Relaxed crystal structures

CaRuB (P4/nmm), relaxed in r2SCAN:
{"group": "P4/nmm", "origin": 2, "cell": {"a": 3.992, "c": 8.054}, "sites": [["Ru", "2a", 0.75, 0.25, 0], ["B", "2c", 0.25, 0.25, 0.0789], ["Ca", "2c", 0.25, 0.25, 0.716]]}

LaTcB (P4/nmm), relaxed in PBEsol:
{"group": "P4/nmm", "origin": 2, "cell": {"a": 4.191, "c": 5.764}, "sites": [["Tc", "2a", 0.75, 0.25, 0], ["B", "2c", 0.25, 0.25, 0.1104], ["La", "2c", 0.25, 0.25, 0.6314]]}

BaRuB (P4/nmm), relaxed in PBEsol:
{"group": "P4/nmm", "origin": 2, "cell": {"a": 4.04, "c": 9.262}, "sites": [["Ru", "2a", 0.75, 0.25, 0], ["B", "2c", 0.25, 0.25, 0.0654], ["Ba", "2c", 0.25, 0.25, 0.7284]]}

CaOsB (P4/nmm), relaxed in PBEsol:
{"group": "P4/nmm", "origin": 2, "cell": {"a": 3.993, "c": 7.931}, "sites": [["Os", "2a", 0.75, 0.25, 0], ["B", "2c", 0.25, 0.25, 0.0834], ["Ca", "2c", 0.25, 0.25, 0.7095]]}

HfMoB (Cmcm), relaxed in r2SCAN:
{"group": "Cmcm", "cell": {"a": 3.349, "b": 15.402, "c": 3.187}, "sites": [["Hf", "4c", 0, 0.0889, 0.25], ["Mo", "4c", 0, 0.2956, 0.25], ["B", "4c", 0, 0.4691, 0.25]]}

CaRuB (P4/nmm), relaxed in PBEsol:
{"group": "P4/nmm", "origin": 2, "cell": {"a": 3.976, "c": 7.889}, "sites": [["Ru", "2a", 0.75, 0.25, 0], ["B", "2c", 0.25, 0.25, 0.0815], ["Ca", "2c", 0.25, 0.25, 0.7148]]}
